Relaxed structures from a DFT study of randomly placed Al vacancies in Al3Ir (P63/mmc); 6.2 per 100 lattice sites, or 8% of the Al sites

They can include metastable forms, forms that only their symmetry keeps from distorting, and reference structures, such as a clean host or a free molecule. Many lattices were held, and may come from another functional. Learned potentials proposed many of the starting structures, and made any amorphous part.

A periodic cell (132 Al and 48 Ir atoms), relaxed in PBEsol with the lattice free:
180
Lattice="-6.3309 10.9483 -0.02 12.6446 7.2889 -0.034 0.0189 0.0387 -15.6103" pbc="T T T"
Al 8.537 4.962 -15.001
Al -2.131 8.61 -14.963
Al 6.326 8.628 -15.01
Al -4.16 12.196 -14.954
Al 0.051 12.209 -14.981
Al 8.346 12.188 -15.013
Al -0.028 4.831 -14.949
Al 4.242 4.948 -14.947
Al 2.12 8.552 -14.927
Al 4.216 12.219 -14.845
Al 6.276 18.203 -14.056
Ir 4.32 2.542 -13.794
Al 8.596 7.494 -13.763
Ir 0.03 9.763 -13.76
Ir 2.087 13.496 -13.763
Ir 0.085 2.446 -13.701
Al 2.152 3.645 -13.667
Ir -2.128 6.05 -13.684
Ir 2.099 6.076 -13.689
Ir 6.407 6.237 -13.723
Al -4.206 7.435 -13.682
Ir 4.158 9.667 -13.727
Ir 8.232 9.903 -13.657
Al 10.514 10.793 -13.748
Ir 6.419 13.409 -13.702
Al 4.299 14.588 -13.665
Ir 4.18 17.013 -13.705
Al 6.391 3.799 -13.589
Al -0.022 7.277 -13.602
Ir -4.125 9.857 -13.623
Al -2.061 11.08 -13.569
Al 4.2 7.265 -13.493
Al 2.152 11.084 -13.452
Al 6.121 11.066 -13.399
Al 6.214 16.008 -12.427
Al 10.897 8.353 -12.279
Al 6.365 8.549 -12.324
Al 8.442 12.267 -12.315
Al 2.356 15.939 -12.275
Al 4.153 4.523 -12.159
Al 0.011 4.566 -12.2
Al -1.874 8.739 -12.221
Al 1.869 8.715 -12.187
Al -0.107 12.264 -12.202
Al 1.931 1.337 -12.122
Al 6.022 13.445 -11.258
Al 6.309 6.056 -11.164
Al 8.628 9.745 -11.167
Al 4.171 9.98 -11.217
Al 2.118 6.146 -11.121
Al -1.991 6.167 -11.125
Al -4.206 9.716 -11.092
Al 2.223 13.333 -11.101
Al 12.575 7.3 -10.093
Al -1.987 11 -10.091
Al 2.13 3.529 -9.984
Al 8.535 7.247 -10.006
Al 6.209 3.63 -9.913
Al 6.434 10.961 -9.883
Al 8.408 14.518 -9.868
Al -1.872 3.662 -9.847
Ir 8.296 4.877 -9.802
Al 4.314 7.396 -9.791
Al 0.043 7.567 -9.841
Ir 6.449 8.517 -9.777
Ir 0.045 12.22 -9.772
Ir 4.336 12.154 -9.764
Al 4.124 14.639 -9.765
Ir 6.356 15.763 -9.79
Ir 4.174 5.001 -9.733
Ir 0.097 5.088 -9.741
Ir -2.191 8.527 -9.732
Ir 2.257 8.565 -9.706
Ir 10.525 8.565 -9.718
Al 2.127 11.019 -9.739
Ir 8.598 12.106 -9.739
Ir -4.194 12.022 -9.618
Al 10.586 6.121 -8.653
Al -2.051 13.254 -8.559
Al 0.142 2.31 -8.529
Al 8.501 9.721 -8.474
Al 6.325 13.366 -8.508
Al 6.387 6.033 -8.433
Al -2.068 6.149 -8.434
Al 2.108 6.095 -8.433
Al -4.225 9.751 -8.437
Al 4.254 9.85 -8.443
Al -0.039 10.005 -8.446
Al 2.237 15.472 -7.397
Al 4.001 12.416 -7.331
Al -0.024 4.779 -7.222
Al 4.155 4.797 -7.214
Al 6.306 8.532 -7.229
Al 10.616 8.524 -7.225
Al 2.09 8.564 -7.205
Al -2.088 8.659 -7.176
Al 6.335 15.834 -7.246
Al 8.42 12.147 -7.1
Al -3.95 12.024 -6.97
Al 0.056 14.49 -6.199
Al 8.442 7.168 -6.055
Al 2.031 11.035 -6.08
Ir 6.257 13.418 -5.95
Ir 4.306 17.086 -5.955
Ir -0.173 2.524 -5.896
Ir 4.218 2.537 -5.933
Ir 6.289 6.034 -5.85
Ir -2.028 6.08 -5.909
Al 0.046 7.255 -5.901
Ir -4.208 9.586 -5.887
Ir 8.356 9.596 -5.935
Ir 2.13 6.017 -5.836
Al 4.204 7.274 -5.834
Ir 0.015 9.64 -5.843
Ir 4.183 9.713 -5.839
Al 6.327 10.99 -5.811
Al 8.458 14.443 -5.76
Al 4.248 14.689 -5.792
Al 0.144 0.097 -5.729
Al 2.036 3.529 -5.744
Al 10.35 10.987 -5.708
Ir 2.207 13.444 -5.746
Al -0.188 12.107 -4.953
Al 8.335 4.838 -4.59
Al 6.394 8.497 -4.561
Al 10.468 8.503 -4.591
Al -2.126 8.625 -4.563
Al 4.193 12.177 -4.564
Al 6.404 15.807 -4.583
Al 4.272 4.715 -4.521
Al -0.057 4.863 -4.509
Al 2.087 8.596 -4.53
Al -2.419 13.016 -3.522
Al 0.165 2.323 -3.381
Al -2.359 6.015 -3.42
Al -4.197 9.992 -3.384
Al 8.378 9.984 -3.383
Al 6.517 13.205 -3.404
Al 2.147 6.062 -3.302
Al 6.289 6.103 -3.293
Al 4.285 9.768 -3.291
Al -0.065 9.852 -3.321
Al 1.984 13.311 -3.317
Al 4.185 17.008 -3.349
Al 6.23 3.613 -2.105
Al -0.04 7.293 -2.084
Ir 10.534 8.505 -2.113
Al 8.398 14.64 -2.053
Ir 6.273 15.816 -2.113
Al -2.064 3.646 -2.044
Ir 8.352 4.844 -2.011
Al 8.448 7.307 -1.984
Al 12.628 7.286 -2.041
Ir -2.109 8.509 -1.954
Ir 2.08 8.519 -1.956
Ir 6.307 8.524 -1.987
Al 2.082 10.952 -1.966
Ir -0.049 12.13 -1.985
Al 4.183 14.595 -2.048
Ir 2.086 1.208 -1.862
Al 2.091 3.627 -1.912
Ir 0.023 4.889 -1.94
Ir 4.187 4.923 -1.933
Al 4.198 7.333 -1.914
Ir 4.198 12.14 -1.927
Ir 8.472 12.183 -1.911
Al -2.172 10.91 -1.78
Al 6.368 10.986 -1.762
Al 4.24 2.472 -0.694
Al 2.107 13.424 -0.664
Al -2.128 6.083 -0.642
Al 2.045 6.087 -0.62
Al 6.352 6.076 -0.637
Al 0.008 9.691 -0.644
Al 4.166 9.773 -0.627
Al 6.273 13.683 -0.572
Al -0.217 2.268 -0.547
Al -4.519 9.603 -0.516
Al 8.693 9.625 -0.548
Al 4.407 17.13 -0.536

A periodic cell (132 Al and 48 Ir atoms), relaxed in PBEsol with the lattice free:
180
Lattice="8.3958 -7.3189 7.8127 12.629 0.0252 -7.8276 6.2897 10.9048 7.7505" pbc="T T T"
Al 12.693 0.023 -5.742
Al 10.552 1.3 -4.574
Al 15.031 1.652 -4.355
Al 10.431 -1.195 -3.276
Al 14.705 -1.075 -3.324
Al 12.631 2.424 -3.278
Ir 6.238 1.266 -2.065
Al 14.782 3.706 -2.141
Al 14.761 -3.658 -1.971
Ir 16.8 -2.306 -1.976
Al 16.842 0.198 -1.985
Ir 10.387 1.172 -1.986
Al 10.393 3.592 -2.043
Ir 12.485 4.735 -2.019
Ir 12.615 -2.48 -1.948
Al 8.276 -0.023 -1.865
Ir 14.597 1.209 -1.893
Ir 16.823 5.026 -1.91
Al 4.211 -0.015 -1.759
Al 12.5 -0.038 -1.835
Al 8.283 2.461 -0.667
Al 16.785 2.765 -0.658
Al 16.853 -4.979 -0.616
Al 19.166 -1.309 -0.552
Al 14.735 -1.215 -0.642
Al 12.637 2.533 -0.611
Al 18.665 6.038 -0.594
Al 6.519 -1.759 -0.491
Al 10.2 -1.408 -0.482
Al 15.081 6.083 -0.549
Al 6.21 1.101 0.55
Al 12.67 5.107 0.512
Al 19.017 -6.226 0.564
Al 12.586 -2.453 0.603
Al 16.876 -2.447 0.574
Al 10.493 1.188 0.566
Al 14.748 1.235 0.598
Al 18.799 1.198 0.563
Al 8.356 4.876 0.619
Al 14.615 8.454 0.617
Al 18.913 8.477 0.604
Al 2.087 1.228 0.655
Al 18.735 3.733 1.639
Al 19.163 -3.588 1.71
Al 14.748 3.757 1.68
Ir 4.201 2.237 1.792
Al 16.757 7.218 1.772
Ir 12.648 -4.846 1.852
Ir 17.018 -4.819 1.89
Al 14.803 -3.771 1.946
Al 10.423 -3.684 1.891
Ir 2.072 -1.34 1.943
Ir 14.697 -1.321 1.935
Al 8.348 -0.021 1.87
Al 20.947 0.041 1.876
Ir 12.629 2.419 1.936
Ir 8.361 2.502 1.903
Ir 20.876 2.507 1.864
Al 10.519 3.697 1.888
Al 6.019 3.816 1.95
Ir 10.72 6.136 1.893
Ir 16.838 9.705 1.879
Ir 21.195 -4.892 2.024
Ir 6.212 -1.23 1.987
Ir 10.551 -1.181 1.987
Ir 18.836 -1.171 1.966
Al 12.647 -0.019 1.952
Al 16.741 -0.048 1.988
Ir 16.744 2.354 1.952
Ir 18.943 6.124 1.982
Ir 14.536 6.187 1.973
Al 21.057 7.223 1.963
Al 4.111 -0.083 2.068
Al 8.395 -2.468 3.099
Al 21.18 -2.421 3.139
Al 16.733 4.89 3.081
Al 14.245 -6.4 3.239
Al 10.507 1.209 3.231
Al 18.885 1.277 3.231
Al 20.949 4.748 3.225
Al 12.642 4.906 3.197
Al 14.597 8.467 3.197
Al 10.579 8.674 3.19
Al 12.598 -2.563 3.252
Al 4.242 -2.475 3.33
Al 16.883 -2.521 3.273
Al 14.676 1.301 3.252
Al 8.339 4.896 3.321
Al 18.858 8.476 3.257
Al 6.064 1.44 3.366
Al 12.176 -5.155 4.34
Al 16.661 -5.048 4.402
Al 23.523 -1.212 4.432
Al 21.162 2.246 4.402
Al 23.155 5.983 4.443
Al 5.902 6.066 4.407
Al 8.523 -4.99 4.468
Al 10.495 -1.243 4.53
Al 14.696 -1.177 4.513
Al 18.967 -1.24 4.477
Al 6.37 -1.099 4.532
Al 8.39 2.392 4.475
Al 12.621 2.502 4.5
Al 16.773 2.472 4.479
Al 18.889 6.031 4.474
Al 10.71 6.241 4.464
Al 14.59 6.115 4.554
Al 12.572 9.542 4.606
Al 14.615 -3.661 5.632
Al 23.316 3.488 5.609
Al 6.167 3.618 5.611
Ir 8.425 -2.428 5.705
Ir 12.549 -2.416 5.738
Al 19.032 3.557 5.715
Ir 16.943 4.775 5.733
Al 8.365 7.177 5.709
Ir 14.696 8.466 5.703
Al 10.476 -3.721 5.813
Al 6.294 -3.569 5.767
Al 21.094 -0.187 5.838
Ir 18.983 1.121 5.793
Ir 10.555 1.312 5.784
Ir 14.694 1.289 5.803
Al 10.518 3.714 5.793
Ir 8.387 4.752 5.827
Ir 21.146 4.765 5.793
Ir 12.615 4.905 5.821
Ir 25.227 4.979 5.817
Al 16.775 7.207 5.796
Ir 10.474 8.453 5.838
Ir 10.417 -6.186 5.949
Ir 16.731 -2.44 5.851
Al 12.585 -0.009 5.894
Al 16.773 -0.004 5.88
Ir 23.112 1.072 5.884
Ir 6.432 1.171 5.887
Ir 6.28 8.337 5.918
Al 8.534 -0.027 5.96
Al 14.749 3.752 5.959
Al 25.201 2.089 6.961
Al 8.294 9.629 7.05
Al 12.631 2.394 7.14
Al 21.12 2.358 7.069
Al 16.925 2.456 7.118
Al 18.875 5.996 7.103
Al 10.643 6.133 7.111
Al 12.61 -4.649 7.174
Al 18.875 -1.237 7.152
Al 8.343 2.465 7.161
Al 14.476 6.455 7.249
Al 8.387 -4.66 7.28
Al 14.457 -1.433 7.287
Al 10.511 -1.545 7.373
Al 10.508 1.121 8.393
Al 14.827 1.189 8.428
Al 19.062 1.25 8.397
Al 20.864 4.679 8.393
Al 12.672 4.767 8.413
Al 8.398 4.9 8.352
Al 10.426 8.509 8.378
Al 16.843 4.791 8.559
Al 10.761 -3.445 9.632
Al 12.688 -0.297 9.596
Ir 12.668 2.332 9.622
Ir 16.947 2.394 9.602
Al 12.601 7.253 9.62
Ir 14.946 -1.117 9.736
Ir 21.031 2.332 9.703
Al 10.491 3.536 9.738
Al 23.102 3.639 9.726
Ir 10.512 5.994 9.71
Ir 14.605 5.968 9.703
Ir 10.43 -1.027 9.814
Al 17.005 0.016 9.777
Al 14.837 3.573 9.899
Al 12.641 4.59 11.131
Al 10.97 1.22 11.209
Al 14.44 1.232 11.215
Al 16.81 2.689 12.1
Al 14.543 3.476 13.517

A periodic cell (132 Al and 48 Ir atoms), relaxed in PBEsol with the lattice free:
180
Lattice="-6.3131 -10.9203 -0.0044 -12.5964 7.263 -0.0166 -2.1218 -3.6362 -15.5865" pbc="T T T"
Al -12.421 -2.939 -15.178
Al -8.209 -9.403 -15.087
Al -6.776 -6.314 -15.144
Al -14.346 -6.009 -15.06
Al -10.399 -5.923 -15.104
Al -17.107 -2.287 -15.143
Al -18.889 -6.001 -15.014
Al -4.269 -2.427 -15.011
Al -14.761 1.121 -15.018
Al -10.497 1.201 -14.987
Al -8.453 -2.657 -14.91
Al -12.649 -9.694 -14.784
Al -14.755 -3.602 -13.785
Ir -6.208 -1.287 -13.766
Ir -14.722 -8.52 -13.713
Ir -10.255 -8.321 -13.695
Al -16.773 -7.258 -13.712
Al -4.369 -7.171 -13.743
Ir -10.553 -1.234 -13.69
Al -12.658 -0.049 -13.728
Ir -12.589 2.417 -13.679
Al -14.68 3.64 -13.727
Ir -8.443 -12.148 -13.603
Al -6.396 -10.866 -13.62
Al -10.525 -10.776 -13.589
Ir -8.439 -5.12 -13.601
Ir -16.887 -4.813 -13.627
Ir -4.164 -4.763 -13.586
Al -6.423 -3.73 -13.58
Ir -14.85 -1.149 -13.631
Ir -6.406 -8.446 -13.534
Al -12.505 -7.343 -13.517
Ir -12.642 -4.85 -13.514
Al -10.409 -3.697 -13.453
Al -8.321 -0.139 -13.448
Al -16.834 -2.378 -12.405
Al -12.618 -2.413 -12.393
Al -8.446 -9.524 -12.327
Al -10.328 -6.157 -12.266
Al -6.538 -6.165 -12.326
Al -18.929 -6.075 -12.339
Al -14.665 -6.06 -12.327
Al -4.233 -2.342 -12.333
Al -10.454 1.069 -12.299
Al -14.849 1.25 -12.301
Al -6.595 -1.509 -11.265
Al -14.456 -8.642 -11.227
Al -10.844 -8.628 -11.246
Al -8.402 -4.439 -11.183
Al -10.208 -1.772 -11.199
Al -8.438 -12.066 -11.085
Al -16.807 -4.804 -11.105
Al -4.595 -4.687 -11.08
Al -14.695 -1.219 -11.103
Al -12.601 2.358 -11.14
Al -6.295 -8.495 -11.026
Al -12.386 -4.778 -11.047
Al -10.612 -10.926 -9.855
Al -16.823 -7.283 -9.894
Al -8.474 -7.24 -9.932
Al -12.458 -0.08 -9.858
Ir -18.958 -6.079 -9.772
Ir -14.788 -6.055 -9.756
Al -14.667 -3.653 -9.765
Al -2.164 -3.701 -9.809
Ir -16.802 -2.416 -9.775
Al -16.762 0.05 -9.772
Al -8.402 -0.029 -9.808
Ir -14.572 1.123 -9.771
Ir -10.48 1.266 -9.757
Al -6.321 -10.907 -9.69
Ir -8.432 -9.71 -9.719
Al -12.657 -7.211 -9.691
Ir -10.55 -6.057 -9.679
Ir -6.316 -6.105 -9.722
Ir -12.56 -2.467 -9.743
Ir -4.231 -2.429 -9.739
Ir -12.638 -9.636 -9.634
Ir -8.357 -2.464 -9.63
Al -8.464 -4.796 -8.554
Al -10.493 -8.457 -8.476
Al -4.426 -4.741 -8.477
Al -10.479 -1.454 -8.515
Al -6.332 -1.334 -8.516
Al -14.623 -1.222 -8.462
Al -12.597 2.411 -8.475
Al -8.51 -12.149 -8.444
Al -14.755 -8.503 -8.448
Al -6.34 -8.417 -8.403
Al -16.787 -4.893 -8.439
Al -12.376 -4.684 -8.43
Al -8.426 -9.704 -7.169
Al -14.607 -6.004 -7.213
Al -16.774 -2.461 -7.193
Al -10.569 1.102 -7.242
Al -14.702 1.22 -7.206
Al -6.24 1.157 -7.173
Al -12.631 4.861 -7.212
Al -10.456 -6.051 -7.145
Al -6.443 -6.001 -7.148
Al -8.412 -2.489 -7.127
Al -4.266 -2.406 -7.136
Al -12.6 -2.378 -6.985
Al -4.269 -7.243 -6.001
Ir -4.254 -4.824 -5.963
Ir -6.328 -8.5 -5.856
Ir -12.597 -4.939 -5.898
Ir -16.753 -4.843 -5.877
Ir -8.493 -4.833 -5.867
Al -2.125 -3.658 -5.866
Ir -14.789 -1.164 -5.938
Ir -2.05 -1.223 -5.881
Ir -10.471 -1.148 -5.901
Al -8.376 0.004 -5.933
Ir -12.584 2.435 -5.912
Al -10.477 3.641 -5.942
Ir -10.472 -8.544 -5.825
Al -12.587 -7.342 -5.836
Al -18.861 -3.654 -5.802
Ir -6.299 -1.215 -5.825
Ir -8.392 2.417 -5.846
Al -8.395 -7.249 -5.707
Al -14.618 -3.585 -5.674
Al -10.6 -3.564 -5.663
Al -6.375 -3.637 -5.743
Al -4.182 -0.067 -5.725
Al -12.65 -0.026 -5.658
Al -10.474 1.184 -4.573
Al -8.391 -9.738 -4.513
Al -14.74 -6.059 -4.496
Al -10.562 -6.046 -4.456
Al -16.732 -2.274 -4.459
Al -6.344 1.131 -4.489
Al -12.639 4.765 -4.522
Al -5.988 -6.001 -4.369
Al -4.208 -2.672 -4.398
Al -8.48 -2.3 -4.449
Al -15.004 1.272 -4.409
Al -14.178 -1.197 -3.459
Al -12.618 -4.489 -3.395
Al -10.531 -8.573 -3.264
Al -8.33 -4.865 -3.309
Al -17.019 -4.745 -3.281
Al -12.607 2.285 -3.296
Al -8.46 2.364 -3.258
Al -6.345 -8.551 -3.234
Al -2.091 -1.21 -3.235
Al -10.908 -1.127 -3.169
Al -6.266 -1.266 -3.041
Al -12.679 -7.153 -2.089
Ir -8.426 -9.758 -1.977
Ir -6.426 -6.209 -1.953
Ir -14.8 -6.011 -1.972
Al -14.853 -3.558 -2.009
Ir -8.198 -2.643 -2.033
Ir -4.1 -2.311 -1.978
Al -16.698 0.143 -2.011
Ir -14.352 0.959 -1.989
Ir -10.51 1.262 -2.039
Ir -6.373 1.341 -1.979
Al -10.582 3.682 -1.962
Ir -12.7 4.878 -1.984
Al -8.515 -7.33 -1.904
Ir -10.558 -6.003 -1.909
Al -2.255 -3.89 -1.932
Al -5.967 -3.823 -1.914
Ir -17.04 -2.456 -1.936
Ir -12.701 -2.443 -1.892
Al -10.465 -3.469 -1.821
Al -8.456 -0.205 -1.74
Al -4.311 0.037 -1.695
Al -16.971 -4.785 -0.666
Al -12.632 -4.812 -0.675
Al -6.317 -8.461 -0.583
Al -10.695 -8.397 -0.619
Al -8.374 -4.829 -0.623
Al -2.151 -1.295 -0.573
Al -14.536 -1.189 -0.624
Al -12.515 2.159 -0.598
Al -8.387 2.4 -0.627
